Relaxed crystal structures

NiAgBi2 (P-3m1), relaxed in r2SCAN+rVV10:
{"group": "P-3m1", "cell": {"a": 4.28, "c": 5.585}, "sites": [["Ni", "1a", 0, 0, 0], ["Ag", "1b", 0, 0, 0.5], ["Bi", "2d", "1/3", "2/3", 0.2055]]}

CaAgBi (P63mc), relaxed in r2SCAN+rVV10:
{"group": "P6_3mc", "cell": {"a": 4.826, "c": 7.76}, "sites": [["Ca", "2a", 0, 0, 0], ["Ag", "2b", "1/3", "2/3", 0.3172], ["Bi", "2b", "1/3", "2/3", 0.7157]]}

NaAgBi (P4/nmm), relaxed in r2SCAN+rVV10:
{"group": "P4/nmm", "origin": 2, "cell": {"a": 4.492, "c": 7.554}, "sites": [["Na", "2c", 0.25, 0.25, 0.6765], ["Ag", "2a", 0.75, 0.25, 0], ["Bi", "2c", 0.25, 0.25, 0.2468]]}
